Relaxed structures from a DFT study of the step SnH4(g) → SnH3* + H* (at the two atoms of one dimer (bare Si and bare Si)) on clean Si(001)-2×1

They can include metastable forms, forms that only their symmetry keeps from distorting, and reference structures, such as a clean host or a free molecule. Many lattices were held, and may come from another functional. Learned potentials proposed many of the starting structures, and made any amorphous part.

A slab (36 H, 112 Si and 1 Sn atoms), relaxed in r2SCAN+rVV10 with the first 64 atoms held:
149
Lattice="15.3748 0 0 0 15.3748 0 0 0 22" pbc="T T F"
H 1.922 0.789 4.75
H 5.766 0.789 4.75
H 9.609 0.789 4.75
H 13.453 0.789 4.75
H 1.922 3.055 4.75
H 5.766 3.055 4.75
H 9.609 3.055 4.75
H 13.453 3.055 4.75
H 1.922 4.633 4.75
H 5.766 4.633 4.75
H 9.609 4.633 4.75
H 13.453 4.633 4.75
H 1.922 6.899 4.75
H 5.766 6.899 4.75
H 9.609 6.899 4.75
H 13.453 6.899 4.75
H 1.922 8.476 4.75
H 5.766 8.476 4.75
H 9.609 8.476 4.75
H 13.453 8.476 4.75
H 1.922 10.742 4.75
H 5.766 10.742 4.75
H 9.609 10.742 4.75
H 13.453 10.742 4.75
H 1.922 12.32 4.75
H 5.766 12.32 4.75
H 9.609 12.32 4.75
H 13.453 12.32 4.75
H 1.922 14.586 4.75
H 5.766 14.586 4.75
H 9.609 14.586 4.75
H 13.453 14.586 4.75
Si 1.922 1.922 5.718
Si 5.766 1.922 5.718
Si 9.609 1.922 5.718
Si 13.453 1.922 5.718
Si 1.922 5.766 5.718
Si 5.766 5.766 5.718
Si 9.609 5.766 5.718
Si 13.453 5.766 5.718
Si 1.922 9.609 5.718
Si 5.766 9.609 5.718
Si 9.609 9.609 5.718
Si 13.453 9.609 5.718
Si 1.922 13.453 5.718
Si 5.766 13.453 5.718
Si 9.609 13.453 5.718
Si 13.453 13.453 5.718
Si 0 1.922 7.077
Si 3.844 1.922 7.077
Si 7.687 1.922 7.077
Si 11.531 1.922 7.077
Si 0 5.766 7.077
Si 3.844 5.766 7.077
Si 7.687 5.766 7.077
Si 11.531 5.766 7.077
Si 0 9.609 7.077
Si 3.844 9.609 7.077
Si 7.687 9.609 7.077
Si 11.531 9.609 7.077
Si 0 13.453 7.077
Si 3.844 13.453 7.077
Si 7.687 13.453 7.077
Si 11.531 13.453 7.077
Si 3.86 0 8.436
Si 7.624 0 8.431
Si 11.545 0 8.435
Si 15.311 0 8.43
Si 3.903 3.842 8.428
Si 7.673 3.842 8.434
Si 11.59 3.843 8.434
Si 15.355 3.844 8.435
Si 3.858 7.687 8.433
Si 7.629 7.687 8.426
Si 11.559 7.687 8.426
Si 15.312 7.687 8.431
Si 3.903 11.533 8.428
Si 7.673 11.532 8.435
Si 11.589 11.531 8.435
Si 15.354 11.531 8.435
Si 1.89 0 9.689
Si 9.576 -0.001 9.69
Si 1.951 3.844 9.687
Si 9.637 3.844 9.698
Si 1.89 7.687 9.69
Si 9.59 7.687 9.669
Si 1.95 11.531 9.687
Si 9.636 11.53 9.7
Si 5.739 0 9.891
Si 13.425 0 9.888
Si 5.79 3.836 9.879
Si 13.477 3.848 9.893
Si 5.741 7.687 9.878
Si 13.431 7.687 9.892
Si 5.79 11.538 9.88
Si 13.476 11.527 9.894
Si 1.923 1.923 11.012
Si 9.609 1.918 11.021
Si 1.923 5.764 11.015
Si 9.649 5.775 10.994
Si 1.922 9.611 11.014
Si 9.647 9.598 10.997
Si 1.922 13.452 11.013
Si 9.609 13.456 11.022
Si 5.768 1.922 11.3
Si 13.455 1.921 11.295
Si 5.753 5.76 11.275
Si 13.445 5.767 11.304
Si 5.753 9.613 11.277
Si 13.444 9.607 11.305
Si 5.767 13.453 11.299
Si 13.455 13.453 11.295
Si 0.108 1.817 12.547
Si 3.738 2.03 12.547
Si 3.739 5.658 12.547
Si 11.406 5.717 12.545
Si 7.802 5.805 12.476
Si 0.105 5.872 12.547
Si 0.105 9.502 12.547
Si 7.799 9.569 12.482
Si 3.737 9.719 12.546
Si 11.405 9.657 12.546
Si 3.738 13.346 12.548
Si 0.107 13.556 12.548
Si 7.794 1.805 12.559
Si 11.43 2.019 12.552
Si 11.43 13.357 12.552
Si 7.793 13.571 12.56
Si 2.855 0.001 13.28
Si 10.539 0.001 13.296
Si 0.992 3.846 13.283
Si 8.717 3.815 13.278
Si 2.867 7.688 13.288
Si 0.991 11.528 13.283
Si 8.716 11.561 13.278
Si 8.451 7.686 13.743
Si 10.858 7.686 13.731
Si 0.631 0 14
Si 8.311 0.001 14.023
Si 3.219 3.844 14.006
Si 10.929 3.861 13.967
Si 0.638 7.687 14
Si 3.219 11.532 14.007
Si 10.928 11.514 13.965
H 11.359 7.686 15.137
H 5.471 7.72 15.503
Sn 7.131 7.618 15.946
H 7.381 6.134 16.759
H 7.501 8.924 16.984

A slab (36 H, 112 Si and 1 Sn atoms), relaxed in rev-vdW-DF2 with the first 64 atoms held:
149
Lattice="15.3748 0 0 0 15.3748 0 0 0 22" pbc="T T F"
H 1.922 0.789 4.75
H 5.766 0.789 4.75
H 9.609 0.789 4.75
H 13.453 0.789 4.75
H 1.922 3.055 4.75
H 5.766 3.055 4.75
H 9.609 3.055 4.75
H 13.453 3.055 4.75
H 1.922 4.633 4.75
H 5.766 4.633 4.75
H 9.609 4.633 4.75
H 13.453 4.633 4.75
H 1.922 6.899 4.75
H 5.766 6.899 4.75
H 9.609 6.899 4.75
H 13.453 6.899 4.75
H 1.922 8.476 4.75
H 5.766 8.476 4.75
H 9.609 8.476 4.75
H 13.453 8.476 4.75
H 1.922 10.742 4.75
H 5.766 10.742 4.75
H 9.609 10.742 4.75
H 13.453 10.742 4.75
H 1.922 12.32 4.75
H 5.766 12.32 4.75
H 9.609 12.32 4.75
H 13.453 12.32 4.75
H 1.922 14.586 4.75
H 5.766 14.586 4.75
H 9.609 14.586 4.75
H 13.453 14.586 4.75
Si 1.922 1.922 5.718
Si 5.766 1.922 5.718
Si 9.609 1.922 5.718
Si 13.453 1.922 5.718
Si 1.922 5.766 5.718
Si 5.766 5.766 5.718
Si 9.609 5.766 5.718
Si 13.453 5.766 5.718
Si 1.922 9.609 5.718
Si 5.766 9.609 5.718
Si 9.609 9.609 5.718
Si 13.453 9.609 5.718
Si 1.922 13.453 5.718
Si 5.766 13.453 5.718
Si 9.609 13.453 5.718
Si 13.453 13.453 5.718
Si 0 1.922 7.077
Si 3.844 1.922 7.077
Si 7.687 1.922 7.077
Si 11.531 1.922 7.077
Si 0 5.766 7.077
Si 3.844 5.766 7.077
Si 7.687 5.766 7.077
Si 11.531 5.766 7.077
Si 0 9.609 7.077
Si 3.844 9.609 7.077
Si 7.687 9.609 7.077
Si 11.531 9.609 7.077
Si 0 13.453 7.077
Si 3.844 13.453 7.077
Si 7.687 13.453 7.077
Si 11.531 13.453 7.077
Si 3.86 0 8.448
Si 7.623 0 8.444
Si 11.545 0 8.447
Si 15.311 0 8.444
Si 3.903 3.842 8.441
Si 7.675 3.842 8.446
Si 11.592 3.843 8.447
Si 15.355 3.844 8.447
Si 3.856 7.687 8.444
Si 7.629 7.687 8.438
Si 11.56 7.687 8.438
Si 15.312 7.687 8.444
Si 3.903 11.533 8.441
Si 7.675 11.532 8.447
Si 11.59 11.531 8.448
Si 15.355 11.531 8.447
Si 1.892 0 9.715
Si 9.576 -0.001 9.716
Si 1.95 3.844 9.713
Si 9.637 3.843 9.724
Si 1.892 7.687 9.717
Si 9.591 7.687 9.693
Si 1.949 11.531 9.713
Si 9.636 11.531 9.726
Si 5.738 0 9.912
Si 13.424 0 9.909
Si 5.792 3.834 9.898
Si 13.48 3.848 9.914
Si 5.74 7.687 9.896
Si 13.43 7.687 9.913
Si 5.792 11.539 9.899
Si 13.479 11.526 9.914
Si 1.924 1.923 11.049
Si 9.653 5.775 11.03
Si 9.65 9.598 11.033
Si 9.61 1.918 11.059
Si 1.923 5.764 11.053
Si 1.923 9.611 11.051
Si 1.924 13.452 11.051
Si 9.61 13.457 11.06
Si 5.769 1.922 11.329
Si 13.457 1.921 11.324
Si 5.751 5.76 11.299
Si 13.446 5.767 11.334
Si 5.75 9.614 11.301
Si 13.445 9.607 11.335
Si 5.769 13.453 11.328
Si 13.457 13.453 11.324
Si 7.796 5.805 12.515
Si 7.793 9.57 12.521
Si 0.105 1.808 12.593
Si 7.79 1.795 12.607
Si 3.744 2.039 12.593
Si 11.436 2.029 12.598
Si 3.745 5.648 12.592
Si 11.411 5.708 12.591
Si 0.102 5.881 12.594
Si 0.102 9.492 12.594
Si 3.743 9.729 12.591
Si 11.409 9.666 12.592
Si 3.745 13.337 12.594
Si 11.437 13.347 12.598
Si 0.104 13.565 12.594
Si 7.789 13.581 12.608
Si 2.854 0.001 13.328
Si 10.54 0.001 13.344
Si 0.996 3.846 13.331
Si 8.725 3.812 13.327
Si 2.868 7.688 13.337
Si 0.996 11.528 13.331
Si 8.723 11.564 13.327
Si 8.446 7.686 13.794
Si 10.865 7.686 13.781
Si 0.614 -0.001 14.091
Si 8.295 0.001 14.115
Si 3.24 3.844 14.097
Si 10.953 3.863 14.06
Si 0.622 7.687 14.093
Si 3.24 11.531 14.098
Si 10.951 11.512 14.058
H 11.368 7.686 15.2
H 5.417 7.716 15.522
Sn 7.085 7.621 15.992
H 7.329 6.129 16.822
H 7.438 8.942 17.04

A slab (36 H, 112 Si and 1 Sn atoms), relaxed in PBEsol with the first 64 atoms held:
149
Lattice="15.3748 0 0 0 15.3748 0 0 0 22" pbc="T T F"
H 1.922 0.789 4.75
H 5.766 0.789 4.75
H 9.609 0.789 4.75
H 13.453 0.789 4.75
H 1.922 3.055 4.75
H 5.766 3.055 4.75
H 9.609 3.055 4.75
H 13.453 3.055 4.75
H 1.922 4.633 4.75
H 5.766 4.633 4.75
H 9.609 4.633 4.75
H 13.453 4.633 4.75
H 1.922 6.899 4.75
H 5.766 6.899 4.75
H 9.609 6.899 4.75
H 13.453 6.899 4.75
H 1.922 8.476 4.75
H 5.766 8.476 4.75
H 9.609 8.476 4.75
H 13.453 8.476 4.75
H 1.922 10.742 4.75
H 5.766 10.742 4.75
H 9.609 10.742 4.75
H 13.453 10.742 4.75
H 1.922 12.32 4.75
H 5.766 12.32 4.75
H 9.609 12.32 4.75
H 13.453 12.32 4.75
H 1.922 14.586 4.75
H 5.766 14.586 4.75
H 9.609 14.586 4.75
H 13.453 14.586 4.75
Si 1.922 1.922 5.718
Si 5.766 1.922 5.718
Si 9.609 1.922 5.718
Si 13.453 1.922 5.718
Si 1.922 5.766 5.718
Si 5.766 5.766 5.718
Si 9.609 5.766 5.718
Si 13.453 5.766 5.718
Si 1.922 9.609 5.718
Si 5.766 9.609 5.718
Si 9.609 9.609 5.718
Si 13.453 9.609 5.718
Si 1.922 13.453 5.718
Si 5.766 13.453 5.718
Si 9.609 13.453 5.718
Si 13.453 13.453 5.718
Si 0 1.922 7.077
Si 3.844 1.922 7.077
Si 7.687 1.922 7.077
Si 11.531 1.922 7.077
Si 0 5.766 7.077
Si 3.844 5.766 7.077
Si 7.687 5.766 7.077
Si 11.531 5.766 7.077
Si 0 9.609 7.077
Si 3.844 9.609 7.077
Si 7.687 9.609 7.077
Si 11.531 9.609 7.077
Si 0 13.453 7.077
Si 3.844 13.453 7.077
Si 7.687 13.453 7.077
Si 11.531 13.453 7.077
Si 3.86 0 8.435
Si 7.617 0 8.43
Si 11.545 0 8.434
Si 15.305 0 8.43
Si 3.908 3.842 8.428
Si 7.673 3.842 8.434
Si 11.595 3.843 8.435
Si 15.354 3.844 8.435
Si 3.857 7.687 8.432
Si 7.623 7.687 8.426
Si 11.56 7.688 8.426
Si 15.306 7.687 8.431
Si 3.908 11.533 8.428
Si 7.673 11.532 8.434
Si 11.593 11.531 8.436
Si 15.353 11.531 8.436
Si 1.888 -0.001 9.687
Si 9.573 -0.001 9.688
Si 1.952 3.844 9.686
Si 9.638 3.843 9.699
Si 1.888 7.687 9.69
Si 9.589 7.687 9.667
Si 1.952 11.531 9.686
Si 9.636 11.53 9.702
Si 5.734 -0.001 9.891
Si 13.421 0 9.887
Si 5.794 3.834 9.879
Si 13.48 3.848 9.894
Si 5.737 7.687 9.878
Si 13.426 7.687 9.894
Si 5.794 11.539 9.88
Si 13.479 11.526 9.895
Si 1.923 1.922 11.014
Si 9.609 1.917 11.023
Si 1.922 5.764 11.018
Si 9.648 5.776 10.998
Si 1.921 9.61 11.017
Si 9.645 9.597 11.002
Si 1.922 13.452 11.016
Si 9.609 13.458 11.025
Si 5.769 1.921 11.296
Si 13.455 1.92 11.29
Si 5.749 5.759 11.269
Si 13.442 5.768 11.303
Si 5.748 9.614 11.272
Si 13.441 9.606 11.305
Si 5.768 13.454 11.295
Si 13.455 13.454 11.29
Si 0.105 1.799 12.545
Si 3.741 2.046 12.544
Si 11.434 2.035 12.549
Si 3.74 5.64 12.546
Si 11.406 5.703 12.548
Si 7.794 5.808 12.474
Si 0.101 5.887 12.544
Si 0.102 9.486 12.544
Si 7.791 9.566 12.481
Si 3.739 9.737 12.546
Si 11.404 9.671 12.549
Si 3.741 13.33 12.545
Si 11.434 13.342 12.55
Si 0.104 13.573 12.546
Si 7.791 1.784 12.559
Si 7.789 13.591 12.56
Si 2.839 0 13.231
Si 10.524 0.001 13.248
Si 1.007 3.845 13.233
Si 8.739 3.806 13.225
Si 2.853 7.688 13.243
Si 1.007 11.528 13.234
Si 8.737 11.57 13.226
Si 8.454 7.685 13.745
Si 10.856 7.686 13.72
Si 0.631 -0.001 14.025
Si 3.218 3.842 14.03
Si 10.934 3.86 13.994
Si 0.638 7.686 14.023
Si 3.218 11.534 14.032
Si 10.933 11.516 13.992
Si 8.313 0.001 14.052
H 11.351 7.686 15.144
H 5.479 7.713 15.516
Sn 7.144 7.619 15.954
H 7.41 6.137 16.775
H 7.521 8.933 16.987
